Relaxed structures from a DFT study of these cases:
- a Si dangling bond (backed by three Si, a centre of the Pb family) with N in place of the Si near the interface of SiO2 on Si0.75Ge0.25(110) strained to Si
- a Si dangling bond (backed by three Si, a centre of the Pb family) near the interface of SiO2 on Si0.75Ge0.25(110) strained to Si

They can include metastable forms and reference structures, such as a clean host or a free molecule. Learned potentials proposed many of the starting structures, and made any amorphous part.

A periodic cell (Ge24H5NO73Si127, charge -1, net moment 1 μB), relaxed in r2SCAN:
230
Lattice="10.8886 0 0 0 11.5491 0 -0.1192 0.8476 31.2664" pbc="T T T"
Si 1.506 4.118 0.512
Si 7.902 2.133 0.639
Si 7.927 6.074 0.641
Si 2.857 6.158 0.713
Si 6.595 0.175 0.842
Si 2.885 2.08 0.755
Si 6.652 4.115 0.835
Si 6.659 8.035 0.85
Si 1.688 11.47 0.768
Si 1.674 8.279 0.878
Si 8.047 9.905 0.87
N 2.485 9.88 1.172
Si 9.496 2.153 2.417
Si 10.875 4.101 2.41
Si 9.491 6.031 2.434
Si -0.003 0.225 2.489
Si 3.709 9.904 2.518
Ge 0.008 7.973 2.597
Si 5.202 0.197 2.698
Si 3.995 6.028 2.735
Ge 5.246 8.044 2.73
Si 9.487 9.9 2.686
Si 3.992 2.185 2.78
Ge 5.367 4.107 2.806
Si 8.105 2.14 4.412
Si 8.136 6.062 4.447
Si 1.179 0.244 4.547
Si 1.231 4.144 4.463
Si 6.67 0.249 4.556
Ge 2.553 2.178 4.636
Si 6.84 4.108 4.633
Si 2.611 6.03 4.612
Si 1.243 7.928 4.649
Si 6.714 7.958 4.619
Ge 2.593 9.883 4.616
Ge 8.1 9.892 4.627
Si 9.419 6.09 6.436
Si 5.404 0.249 6.541
Si 10.793 0.231 6.508
Ge 9.398 2.147 6.453
Si 5.444 4.133 6.535
Ge 10.792 4.143 6.458
Si 4.038 6.022 6.495
Si 4.039 9.889 6.539
Ge 4.03 2.208 6.576
Si 5.378 7.956 6.554
Si 10.8 7.965 6.567
Si 9.451 9.881 6.591
Si 1.27 4.102 8.445
Ge 8.074 6.056 8.412
Ge 1.301 0.268 8.46
Si 6.746 0.263 8.47
Si 2.654 2.226 8.518
Si 8.08 2.185 8.459
Si 6.731 4.096 8.479
Ge 2.668 6.037 8.462
Si 1.295 7.994 8.475
Si 6.703 8.006 8.505
Si 2.693 9.872 8.481
Si 8.099 9.895 8.508
Si 3.972 2.209 10.449
Si 9.458 2.191 10.376
Ge 5.38 4.127 10.449
Si 10.842 4.086 10.394
Si 4.04 6.089 10.42
Ge 9.515 6.069 10.385
Si -0.012 8.024 10.435
Si 4 9.868 10.444
Si 9.487 9.907 10.408
Ge 5.368 11.821 10.43
Si 10.826 11.827 10.433
Si 5.39 7.99 10.462
Si 8.111 2.203 12.309
Si 1.293 4.115 12.336
Si 1.325 11.817 12.347
Si 2.656 2.2 12.388
Si 6.759 4.109 12.398
Ge 2.653 6.075 12.351
Ge 8.112 6.067 12.377
Si 1.282 8.031 12.4
Si 6.715 8.003 12.413
Si 2.686 9.907 12.404
Ge 8.136 9.91 12.381
Si 6.749 11.851 12.386
Ge 9.511 2.236 14.241
Si 4.046 2.196 14.297
Si 5.417 4.095 14.326
Si -0.003 4.174 14.29
Ge 4.09 6.087 14.321
Si 9.517 6.082 14.297
Si -0.045 8 14.347
Ge 0.006 11.797 14.343
Si 5.405 11.846 14.319
Si 5.413 8.056 14.381
Si 4.018 9.941 14.378
Si 9.471 9.887 14.369
Si 1.45 4.124 16.147
Ge 8.078 6.077 16.199
Si 2.773 2.193 16.258
Ge 8.199 2.216 16.266
Si 6.737 4.114 16.26
Si 2.726 6.059 16.264
Si 8.073 9.934 16.261
Si 1.351 11.872 16.328
Si 6.747 11.85 16.251
Ge 1.299 7.998 16.357
Si 6.688 8.044 16.374
Si 2.71 9.945 16.373
Si 0.19 4.22 18.069
Si 9.516 5.963 18.059
Si 4.11 2.203 18.21
Si 9.669 2.351 18.171
Si 5.443 4.13 18.232
Si 4.038 6.016 18.201
Si 9.412 9.999 18.166
Si 5.45 11.818 18.212
Si 10.663 8 18.251
Si -0.03 11.838 18.252
Si 5.302 7.968 18.355
Si 4.004 9.992 18.377
H 3.191 2.195 19.39
O 8.629 2.767 19.39
O 8.61 5.521 19.378
O 1.047 4.37 19.495
O 6.429 11.755 19.545
O 6.387 4.129 19.599
O 3.115 6.017 19.569
O 8.542 10.15 19.57
O 0.856 11.612 19.629
O 6.144 7.699 19.778
O 3.13 10.291 19.764
Si 7.966 4.142 19.938
Si 1.917 5.372 20.429
Si 0.281 7.955 20.527
Si 7.431 10.893 20.468
Si 1.776 10.676 20.579
O 1.02 6.583 21.017
O 1.074 9.287 21.016
H 9.85 7.986 21.19
Si 6.154 8.202 21.307
O 6.673 9.736 21.315
O 8.266 4.128 21.506
O 8.077 11.93 21.531
O 2.515 4.55 21.678
O 1.978 11.499 21.95
O 4.669 8.207 21.976
O 7.032 7.229 22.289
O 3.115 2.143 22.6
O 4.973 4.018 22.593
Si 3.373 3.732 22.744
Si 8.745 4.615 22.948
Si 7.712 0.86 23.029
O 9.227 6.17 23.001
O 6.618 2.041 23.057
Si 2.106 1.01 23.157
O 9.985 3.735 23.466
Si 8.154 7.293 23.477
Si 6.1 3.455 23.627
Si 4.484 8.356 23.576
O 8.459 8.89 23.639
O 0.73 1.71 23.651
O 9.052 1.295 23.795
O 7.393 4.411 23.844
O 7.043 11.185 23.813
O 3.252 9.323 23.916
Si 10.233 2.31 24.196
O 4.132 6.899 24.213
O 5.86 8.931 24.227
O 2.947 4.106 24.274
Si 7.267 9.72 24.405
O 2.713 11.806 24.462
H 0.464 9.18 24.811
O 0.844 10.06 24.841
Si 2.443 10.28 24.943
O 5.35 3.331 25.069
O 7.914 6.877 25.051
Si 3.899 3.861 25.57
O 10.156 2.556 25.805
Si 3.662 6.769 25.762
O 2.073 7.116 25.902
O 7.649 9.89 25.966
O 10.349 7.193 26.209
O 4.007 5.294 26.325
Si 8.861 6.505 26.316
O 9.131 4.909 26.384
O 3.255 2.756 26.538
O 2.969 10.029 26.455
O 4.497 7.886 26.565
H 6.848 12.247 26.553
Si 9.498 3.448 26.988
Si 0.874 6.962 26.978
Si 6.891 10.867 27.031
O 5.399 10.317 27.232
Si 4.162 9.309 27.27
O 8.146 2.81 27.625
O 1.009 5.511 27.633
O 8.135 7.06 27.646
O 1.392 1.359 27.81
Si 2.695 2.285 27.963
O 1.053 7.953 28.231
O 10.484 3.544 28.277
O 7.628 10.788 28.463
O 1.287 10.497 28.63
O 9.993 11.972 28.704
O 3.797 1.44 28.79
O 2.219 3.569 28.832
Si 0.845 4.422 28.8
O 3.87 8.908 28.813
O 7.382 4.958 28.917
O 9.819 9.36 28.87
Si 0.71 11.97 28.924
Si 7.46 3.358 28.993
Si 7.416 6.558 29
O 5.94 2.835 29.072
O 5.904 7.143 29.087
Si 0.522 9.17 29.117
Si 9.042 10.749 29.2
Si 4.765 8.025 29.841
Si 4.833 2.004 29.896
O 8.301 2.906 30.312
O 0.603 4.991 30.294
O 8.295 6.993 30.301
O 1.02 12.323 30.48
O 3.765 7.055 30.67
O 0.779 9.059 30.703
O 5.553 12.371 30.723
O 5.521 9.058 30.82
O 8.867 10.867 30.788
O 4.013 2.945 30.924
H 5.566 5.009 30.976

A periodic cell (Ge24H5NO73Si127), relaxed in HSE06:
230
Lattice="10.8886 0 0 0 11.5491 0 -0.1192 0.8476 31.2664" pbc="T T T"
Si 1.519 4.122 0.519
Si 7.938 6.09 0.646
Si 7.916 2.148 0.654
Si 2.867 6.171 0.716
Si 2.897 2.09 0.773
Si 6.67 4.13 0.848
Si 1.706 11.48 0.785
Si 6.601 0.196 0.857
Si 6.666 8.046 0.855
Si 1.687 8.292 0.885
Si 8.045 9.922 0.871
N 2.492 9.892 1.194
Si 9.511 2.167 2.431
Si -0.002 4.116 2.42
Si 9.503 6.044 2.44
Si 0.008 0.238 2.498
Si 3.716 9.918 2.527
Ge 0.018 7.988 2.604
Si 5.208 0.211 2.709
Si 4.006 6.038 2.738
Ge 5.253 8.057 2.736
Si 9.496 9.916 2.682
Si 4.009 2.201 2.793
Ge 5.384 4.124 2.818
Si 8.113 2.154 4.416
Si 8.15 6.077 4.445
Si 1.242 4.159 4.468
Si 1.187 0.257 4.556
Si 6.677 0.263 4.56
Ge 2.562 2.192 4.642
Si 6.855 4.124 4.642
Si 2.623 6.046 4.611
Si 6.726 7.972 4.621
Ge 2.604 9.9 4.625
Ge 8.111 9.907 4.624
Si 1.256 7.944 4.655
Si 9.43 6.105 6.436
Si 10.798 0.242 6.511
Si 5.412 0.26 6.541
Ge 9.401 2.153 6.452
Si 5.45 4.142 6.535
Ge 10.796 4.152 6.456
Si 4.047 6.032 6.496
Si 4.049 9.898 6.543
Ge 4.037 2.215 6.578
Si 5.387 7.967 6.553
Si 10.808 7.98 6.569
Si 9.457 9.89 6.588
Si 1.275 4.107 8.449
Ge 8.08 6.064 8.408
Ge 1.307 0.269 8.459
Si 6.75 0.268 8.471
Si 2.656 2.23 8.515
Si 8.083 2.189 8.454
Si 6.735 4.101 8.482
Ge 2.673 6.043 8.459
Si 1.298 7.997 8.476
Si 6.706 8.008 8.507
Si 2.699 9.873 8.478
Si 8.1 9.9 8.5
Si 3.967 2.209 10.45
Si 9.453 2.188 10.374
Ge 5.378 4.127 10.447
Si 10.84 4.087 10.392
Si 4.037 6.088 10.415
Ge 9.51 6.067 10.38
Si -0.015 8.025 10.428
Si 3.997 9.864 10.448
Si 9.479 9.904 10.406
Ge 5.363 11.82 10.426
Si 10.82 11.823 10.427
Si 5.39 7.989 10.46
Si 8.103 2.197 12.303
Si 1.287 4.105 12.333
Ge 2.644 6.071 12.342
Si 1.315 11.808 12.342
Si 2.645 2.192 12.382
Si 6.753 4.098 12.397
Ge 8.105 6.059 12.37
Si 1.277 8.028 12.399
Si 6.711 7.997 12.416
Si 2.679 9.905 12.401
Ge 8.13 9.905 12.378
Si 6.742 11.842 12.383
Ge 9.499 2.224 14.232
Si 4.032 2.179 14.284
Si 5.4 4.078 14.315
Si -0.013 4.161 14.283
Ge 4.076 6.074 14.318
Si 9.507 6.071 14.293
Si -0.052 7.988 14.345
Ge -0.006 11.785 14.333
Si 5.393 11.833 14.308
Si 5.403 8.043 14.378
Si 4.008 9.927 14.37
Si 9.459 9.87 14.366
Si 1.442 4.109 16.14
Si 2.763 2.178 16.243
Si 6.722 4.098 16.245
Ge 8.057 6.064 16.184
Si 6.735 11.836 16.239
Ge 8.184 2.202 16.254
Si 2.713 6.045 16.258
Si 8.057 9.919 16.252
Si 1.343 11.857 16.314
Ge 1.283 7.981 16.355
Si 6.67 8.03 16.373
Si 2.694 9.929 16.361
Si 9.5 5.948 18.043
Si 0.18 4.211 18.061
Si 4.102 2.187 18.191
Si 9.661 2.339 18.158
Si 5.435 4.111 18.217
Si 4.03 5.995 18.194
Si 10.637 7.989 18.241
Si 9.396 9.993 18.158
Si -0.039 11.827 18.236
Si 5.439 11.803 18.201
Si 5.281 7.955 18.359
Si 3.987 9.983 18.366
O 8.59 5.5 19.347
H 3.178 2.182 19.363
O 8.627 2.753 19.373
O 1.034 4.36 19.479
O 3.103 5.985 19.549
O 6.413 11.737 19.527
O 6.383 4.1 19.572
O 8.535 10.162 19.556
O 0.847 11.605 19.604
O 3.113 10.295 19.74
O 6.117 7.697 19.777
Si 7.958 4.124 19.922
Si 1.906 5.356 20.419
Si 0.273 7.946 20.516
Si 7.42 10.892 20.46
Si 1.762 10.675 20.563
O 1.017 6.576 20.987
O 1.068 9.28 20.979
H 9.848 7.977 21.182
Si 6.147 8.198 21.309
O 6.673 9.726 21.295
O 8.265 4.121 21.483
O 8.055 11.934 21.518
O 2.498 4.543 21.67
O 1.949 11.493 21.933
O 4.668 8.213 21.98
O 7.028 7.228 22.283
O 3.071 2.136 22.574
O 4.948 3.989 22.577
Si 3.35 3.716 22.735
Si 8.724 4.606 22.931
Si 7.696 0.85 23.023
O 9.209 6.157 22.985
Si 2.074 1.003 23.144
O 6.604 2.029 23.055
O 9.952 3.72 23.459
Si 8.147 7.283 23.476
O 0.698 1.698 23.64
Si 6.08 3.444 23.612
Si 4.485 8.361 23.581
O 8.457 8.876 23.634
O 9.032 1.28 23.794
O 7.363 4.412 23.808
O 7.031 11.166 23.79
O 3.271 9.346 23.918
Si 10.207 2.299 24.193
O 4.11 6.912 24.212
O 5.871 8.911 24.227
O 2.936 4.089 24.265
Si 7.27 9.711 24.396
O 2.693 11.811 24.445
H 0.493 9.161 24.836
O 0.86 10.044 24.858
Si 2.454 10.29 24.946
O 7.926 6.866 25.05
O 5.34 3.33 25.056
Si 3.892 3.861 25.559
O 10.135 2.553 25.799
Si 3.651 6.773 25.76
O 2.064 7.115 25.916
O 7.66 9.903 25.949
O 10.348 7.19 26.226
O 4 5.295 26.305
Si 8.864 6.501 26.322
O 9.132 4.908 26.394
O 3.258 2.765 26.541
O 2.999 10.05 26.453
H 6.836 12.254 26.532
O 4.488 7.883 26.567
Si 9.503 3.449 26.991
Si 0.871 6.973 26.995
Si 6.904 10.876 27.014
O 5.426 10.302 27.236
Si 4.179 9.311 27.267
O 8.159 2.82 27.651
O 1.011 5.537 27.673
O 8.135 7.055 27.65
O 1.416 1.367 27.839
Si 2.712 2.303 27.97
O 1.05 7.978 28.235
O 10.502 3.549 28.268
O 7.658 10.817 28.436
O 1.302 10.509 28.659
O 10.018 11.989 28.734
O 3.823 1.473 28.797
O 2.231 3.585 28.836
Si 0.852 4.425 28.81
O 3.893 8.913 28.812
O 9.83 9.382 28.897
Si 0.731 11.981 28.948
Si 7.482 3.371 29.017
O 7.406 4.968 28.954
Si 7.428 6.566 29.011
O 5.963 2.858 29.112
O 5.916 7.142 29.107
Si 0.529 9.186 29.131
Si 9.052 10.771 29.202
Si 4.777 8.032 29.844
Si 4.847 2.028 29.913
O 8.321 2.921 30.339
O 0.608 4.97 30.315
O 8.302 7.009 30.314
O 1.041 12.334 30.505
O 5.558 0.847 30.747
O 3.772 7.074 30.681
O 0.793 9.063 30.717
O 5.531 9.06 30.83
O 8.842 10.89 30.785
O 4.02 2.957 30.946
H 5.576 5.022 30.998

A periodic cell (Ge24H5NO73Si127, charge -2), relaxed in HSE06:
230
Lattice="10.8886 0 0 0 11.5491 0 -0.1192 0.8476 31.2664" pbc="T T T"
N 1.748 9.867 0.52
Si 1.557 4.088 0.597
Si 1.426 8.258 0.591
Si 1.462 11.488 0.573
Si 7.908 2.158 0.694
Si 7.941 6.079 0.673
Si 2.813 6.226 0.695
Si 2.858 2.002 0.799
Si 8.065 9.941 0.841
Si 6.606 0.203 0.912
Si 6.662 4.134 0.89
Si 6.7 8.051 0.897
Si 0.009 0.271 2.493
Si 9.514 2.185 2.482
Si 0.012 4.121 2.462
Si 9.503 6.033 2.486
Ge 0.018 7.965 2.548
Si 3.917 9.95 2.524
Si 4.033 6.119 2.712
Si 9.527 9.922 2.66
Si 4.064 2.125 2.789
Ge 5.338 4.134 2.831
Si 5.354 0.183 2.872
Ge 5.372 8.093 2.854
Si 1.25 0.239 4.527
Si 8.185 2.213 4.489
Si 1.304 4.17 4.483
Si 8.211 6.04 4.508
Si 6.822 0.32 4.649
Ge 2.606 2.186 4.629
Si 2.664 6.076 4.594
Si 1.315 7.985 4.589
Ge 2.729 9.912 4.573
Ge 8.177 9.909 4.63
Si 6.852 4.134 4.654
Si 6.841 7.938 4.686
Si -0.015 0.243 6.498
Ge 9.504 2.185 6.487
Ge 0.018 4.162 6.505
Si 4.089 6.055 6.492
Si 9.529 6.093 6.462
Si 0.001 7.993 6.537
Si 5.463 0.259 6.564
Ge 4.076 2.209 6.579
Si 5.471 4.15 6.55
Si 5.44 7.983 6.573
Si 4.078 9.903 6.556
Si 9.531 9.893 6.586
Ge 8.138 6.071 8.41
Ge 1.364 0.267 8.465
Si 6.802 0.274 8.486
Si 2.718 2.224 8.533
Si 8.143 2.195 8.462
Si 1.363 4.115 8.491
Si 6.788 4.107 8.48
Ge 2.737 6.063 8.469
Si 1.354 8.008 8.47
Si 6.758 8.015 8.523
Si 2.765 9.877 8.509
Si 8.158 9.905 8.496
Si 9.503 2.191 10.388
Si 0.003 4.089 10.408
Si 4.098 6.097 10.424
Ge 9.559 6.069 10.388
Si 0.036 8.029 10.424
Si 9.528 9.907 10.409
Si -0.017 11.824 10.429
Ge 5.423 11.819 10.446
Si 4.027 2.205 10.464
Ge 5.433 4.13 10.451
Si 5.448 7.999 10.483
Si 4.046 9.869 10.481
Si 8.15 2.197 12.316
Si 1.333 4.106 12.348
Ge 2.691 6.072 12.344
Si 1.361 11.807 12.349
Si 2.693 2.191 12.39
Si 6.798 4.098 12.407
Ge 8.154 6.059 12.379
Si 1.322 8.03 12.402
Si 6.76 7.998 12.439
Si 2.728 9.905 12.428
Ge 8.181 9.904 12.385
Si 6.792 11.84 12.403
Ge 9.541 2.222 14.244
Si 4.071 2.174 14.297
Si 5.44 4.074 14.323
Si 0.03 4.159 14.296
Ge 4.115 6.072 14.326
Si 9.549 6.069 14.304
Ge 0.038 11.783 14.34
Si 5.434 11.829 14.322
Si -0.008 7.985 14.35
Si 5.443 8.041 14.398
Si 4.045 9.924 14.398
Si 9.502 9.867 14.375
Si 1.48 4.102 16.152
Ge 8.093 6.061 16.192
Si 2.8 2.17 16.257
Ge 8.219 2.197 16.262
Si 6.758 4.094 16.254
Si 2.75 6.038 16.266
Si 8.093 9.911 16.259
Si 6.77 11.829 16.252
Si 1.375 11.852 16.328
Ge 1.323 7.976 16.362
Si 6.703 8.025 16.396
Si 2.729 9.927 16.385
Si 9.534 5.939 18.046
Si 0.211 4.199 18.065
Si 4.141 2.183 18.203
Si 9.688 2.331 18.166
Si 5.472 4.109 18.224
Si 4.056 5.985 18.203
Si 10.672 7.978 18.243
Si 9.425 9.979 18.163
Si -0.014 11.818 18.244
Si 5.471 11.795 18.209
Si 5.296 7.95 18.375
Si 4.009 9.983 18.388
H 3.225 2.179 19.382
O 8.662 2.751 19.388
O 8.627 5.499 19.357
O 1.057 4.344 19.492
O 6.446 11.727 19.537
O 6.418 4.101 19.583
O 3.134 5.962 19.564
O 8.553 10.126 19.561
O 0.869 11.597 19.616
O 6.096 7.679 19.812
O 3.144 10.301 19.771
Si 7.994 4.124 19.931
Si 1.928 5.342 20.428
Si 0.292 7.933 20.519
Si 7.444 10.865 20.463
Si 1.779 10.666 20.577
O 1.04 6.565 20.99
O 1.09 9.265 20.978
H 9.87 7.959 21.192
Si 6.125 8.195 21.338
O 6.676 9.714 21.299
O 8.302 4.124 21.49
O 8.095 11.898 21.519
O 2.504 4.531 21.687
O 4.652 8.235 22.019
O 1.937 11.478 21.953
O 7.003 7.22 22.305
O 3.062 2.115 22.572
O 4.95 3.957 22.567
Si 3.353 3.692 22.745
Si 7.708 0.825 23.015
O 6.615 2.004 23.011
Si 8.73 4.596 22.952
O 9.187 6.154 23.023
Si 2.066 0.989 23.163
O 9.957 3.709 23.479
Si 8.107 7.265 23.512
Si 6.084 3.405 23.597
Si 4.464 8.35 23.626
O 0.696 1.69 23.664
O 8.433 8.854 23.68
O 9.033 1.266 23.792
O 7.359 4.378 23.801
O 7.026 11.146 23.773
O 3.243 9.317 23.983
Si 10.2 2.287 24.219
O 4.11 6.882 24.222
O 2.952 4.052 24.276
O 5.849 8.908 24.263
Si 7.25 9.707 24.428
O 2.696 11.792 24.452
O 0.816 10.085 24.809
O 5.351 3.267 25.037
Si 2.409 10.286 24.981
O 7.824 6.83 25.062
H 0.368 9.279 25.062
Si 3.912 3.799 25.57
O 10.097 2.529 25.817
Si 3.598 6.698 25.756
O 1.99 6.904 25.839
O 7.631 9.944 25.972
O 10.277 7.103 26.116
O 4.033 5.239 26.298
Si 8.793 6.449 26.315
O 9.041 4.855 26.356
O 3.29 2.686 26.528
O 2.889 10.041 26.502
H 6.694 12.262 26.485
O 4.335 7.85 26.593
Si 0.794 6.996 26.928
Si 9.453 3.431 27.009
Si 6.795 10.899 27.005
O 5.336 10.263 27.138
Si 4.084 9.288 27.297
O 8.125 2.799 27.684
O 8.125 7.019 27.66
O 1.367 1.357 27.755
O 0.979 8.301 27.824
O 0.877 5.75 27.912
Si 2.663 2.285 27.958
O 10.486 3.6 28.238
O 7.493 10.888 28.449
O 9.866 12.044 28.568
O 2.201 3.649 28.695
O 9.682 9.443 28.721
O 3.749 1.474 28.838
Si 0.815 4.459 28.864
O 7.307 4.953 28.914
O 3.885 8.938 28.855
O 1.13 10.615 28.896
Si 0.562 12.12 28.923
Si 7.427 3.36 29.045
Si 7.395 6.548 29.028
Si 0.374 9.201 29.013
O 5.924 2.802 29.119
O 5.909 7.186 29.099
Si 8.944 10.827 29.124
Si 4.767 8.039 29.89
Si 4.786 2.026 29.959
O 8.29 6.947 30.322
O 0.746 1.293 30.353
O 8.291 2.964 30.359
O 0.607 4.857 30.404
O 0.56 8.548 30.464
O 3.764 7.049 30.673
O 8.835 10.915 30.718
O 5.495 0.878 30.836
O 3.958 3.004 30.931
O 5.523 9.038 30.894
H 5.585 5.013 31.022

A periodic cell (Ge24H5NO73Si127, charge +1, net moment 1 μB), relaxed in HSE06:
230
Lattice="10.8886 0 0 0 11.5491 0 -0.1192 0.8476 31.2664" pbc="T T T"
Si 1.515 4.122 0.506
Si 7.912 2.147 0.643
Si 7.934 6.09 0.637
Si 2.866 6.167 0.707
Si 6.594 0.197 0.85
Si 2.896 2.09 0.76
Si 6.666 4.131 0.838
Si 6.66 8.049 0.847
Si 1.706 11.481 0.769
Si 1.684 8.293 0.877
Si 8.042 9.925 0.861
N 2.487 9.892 1.197
Si 9.505 2.171 2.422
Si -0.004 4.116 2.41
Si 9.497 6.046 2.434
Si 0.007 0.238 2.489
Si 3.71 9.922 2.522
Ge 0.012 7.988 2.598
Si 5.202 0.212 2.704
Si 4.004 6.044 2.733
Ge 5.254 8.057 2.736
Si 9.492 9.921 2.674
Si 4.003 2.207 2.786
Ge 5.385 4.123 2.81
Si 8.111 2.151 4.405
Si 8.152 6.075 4.44
Si 1.183 0.264 4.545
Si 1.236 4.165 4.457
Si 6.671 0.265 4.553
Ge 2.562 2.192 4.639
Si 6.849 4.128 4.64
Si 2.623 6.043 4.606
Si 1.248 7.947 4.648
Si 6.721 7.976 4.62
Ge 2.601 9.895 4.627
Ge 8.112 9.905 4.618
Ge 9.397 2.158 6.442
Si 9.428 6.107 6.431
Si 10.802 0.234 6.507
Si 5.413 0.256 6.538
Si 5.449 4.139 6.533
Ge 10.799 4.145 6.452
Si 4.04 6.036 6.495
Si 4.043 9.902 6.543
Ge 4.033 2.218 6.575
Si 5.387 7.963 6.555
Si 10.809 7.975 6.571
Si 9.452 9.893 6.584
Si 1.271 4.11 8.448
Ge 8.085 6.057 8.407
Ge 1.301 0.274 8.459
Si 6.746 0.27 8.468
Si 2.66 2.225 8.516
Si 8.088 2.182 8.451
Si 6.734 4.103 8.479
Ge 2.675 6.039 8.46
Si 1.292 8 8.48
Si 6.703 8.011 8.507
Si 2.698 9.869 8.483
Si 8.103 9.895 8.502
Si 9.451 2.189 10.375
Ge 5.384 4.119 10.449
Si 10.842 4.08 10.394
Si 4.035 6.089 10.417
Ge 9.507 6.068 10.384
Si -0.014 8.019 10.436
Si 9.475 9.905 10.411
Ge 5.368 11.813 10.43
Si 10.822 11.817 10.432
Si 3.967 2.209 10.452
Si 5.394 7.983 10.465
Si 3.993 9.866 10.451
Si 8.105 2.192 12.307
Si 1.287 4.105 12.336
Ge 2.649 6.064 12.347
Si 1.314 11.809 12.347
Si 2.649 2.187 12.387
Si 6.752 4.099 12.403
Ge 8.108 6.054 12.375
Si 1.277 8.028 12.406
Si 6.71 7.998 12.421
Si 2.681 9.9 12.41
Ge 8.132 9.9 12.386
Si 6.741 11.843 12.389
Ge 9.497 2.224 14.237
Si 4.032 2.178 14.29
Si 5.402 4.073 14.323
Si -0.01 4.157 14.287
Ge 4.077 6.073 14.325
Si 9.508 6.071 14.298
Ge -0.004 11.781 14.341
Si 5.395 11.829 14.316
Si -0.048 7.983 14.353
Si 5.406 8.038 14.386
Si 4.008 9.926 14.378
Si 9.46 9.87 14.373
Si 1.443 4.107 16.144
Ge 8.059 6.061 16.188
Si 6.737 11.835 16.244
Si 2.765 2.175 16.251
Ge 8.187 2.199 16.26
Si 6.722 4.096 16.253
Si 2.714 6.042 16.264
Si 8.059 9.916 16.259
Si 1.345 11.856 16.321
Ge 1.283 7.98 16.365
Si 6.672 8.029 16.38
Si 2.696 9.926 16.368
Si 9.502 5.948 18.048
Si 0.182 4.21 18.068
Si 4.103 2.185 18.199
Si 9.663 2.338 18.167
Si 5.434 4.109 18.228
Si 4.031 5.995 18.201
Si 9.398 9.991 18.166
Si -0.038 11.825 18.245
Si 5.441 11.802 18.207
Si 10.638 7.987 18.251
Si 5.283 7.953 18.367
Si 3.99 9.981 18.374
O 8.585 5.5 19.343
H 3.173 2.175 19.365
O 8.622 2.754 19.37
O 1.039 4.359 19.48
O 3.097 5.992 19.547
O 6.421 11.738 19.524
O 6.383 4.1 19.579
O 8.535 10.159 19.558
O 0.853 11.603 19.605
O 3.115 10.293 19.742
O 6.121 7.697 19.779
Si 7.959 4.124 19.93
Si 1.908 5.356 20.426
Si 0.275 7.946 20.529
Si 7.422 10.892 20.466
Si 1.766 10.675 20.571
O 1.014 6.573 20.992
O 1.071 9.28 20.982
H 9.846 7.979 21.185
Si 6.146 8.198 21.314
O 6.669 9.727 21.293
O 8.278 4.123 21.485
O 8.059 11.935 21.518
O 2.507 4.543 21.669
O 1.954 11.497 21.935
O 4.666 8.212 21.978
O 7.03 7.229 22.283
O 3.08 2.137 22.575
O 4.955 3.993 22.577
Si 3.359 3.717 22.738
Si 8.732 4.61 22.936
Si 7.701 0.855 23.025
O 9.213 6.163 22.985
Si 2.081 1.007 23.148
O 6.611 2.034 23.053
O 9.961 3.726 23.463
Si 8.148 7.286 23.478
O 0.707 1.703 23.64
Si 6.086 3.448 23.613
Si 4.482 8.363 23.579
O 8.456 8.88 23.635
O 9.04 1.285 23.789
O 7.37 4.416 23.809
O 7.036 11.172 23.792
O 3.264 9.343 23.914
Si 10.215 2.303 24.191
O 4.113 6.913 24.212
O 5.867 8.918 24.221
O 2.942 4.093 24.266
Si 7.268 9.714 24.397
O 2.699 11.812 24.447
H 0.485 9.17 24.823
O 0.856 10.05 24.855
Si 2.45 10.29 24.942
O 5.346 3.334 25.058
O 7.925 6.868 25.05
Si 3.899 3.866 25.559
O 10.139 2.553 25.8
Si 3.656 6.776 25.761
O 2.071 7.121 25.919
O 7.65 9.902 25.953
O 10.35 7.189 26.225
O 4.005 5.298 26.308
Si 8.866 6.501 26.318
O 9.131 4.909 26.393
O 3.262 2.771 26.542
O 2.993 10.047 26.451
H 6.831 12.257 26.532
O 4.495 7.887 26.567
Si 9.503 3.45 26.985
Si 0.874 6.971 26.991
Si 6.896 10.879 27.014
O 5.418 10.311 27.246
Si 4.176 9.313 27.262
O 8.157 2.821 27.647
O 8.137 7.054 27.649
O 1.018 5.533 27.665
O 1.417 1.365 27.83
Si 2.71 2.302 27.964
O 1.043 7.969 28.24
O 10.498 3.549 28.268
O 7.651 10.821 28.438
O 1.298 10.505 28.655
O 10.016 11.991 28.729
O 3.819 1.471 28.797
O 2.226 3.577 28.842
Si 0.851 4.423 28.801
O 3.886 8.911 28.809
O 9.824 9.383 28.903
Si 0.73 11.979 28.935
Si 7.483 3.371 29.011
O 7.404 4.969 28.967
Si 7.428 6.567 29.006
O 5.965 2.855 29.114
O 5.918 7.144 29.111
Si 0.524 9.183 29.125
Si 9.048 10.775 29.195
Si 4.773 8.033 29.836
Si 4.845 2.025 29.905
O 8.322 2.919 30.336
O 0.607 4.972 30.309
O 8.302 7.014 30.313
O 1.04 12.33 30.496
O 5.55 0.843 30.747
O 3.771 7.073 30.679
O 0.791 9.063 30.715
O 5.519 9.06 30.833
O 8.841 10.9 30.782
O 4.025 2.956 30.946
H 5.562 5.018 30.997
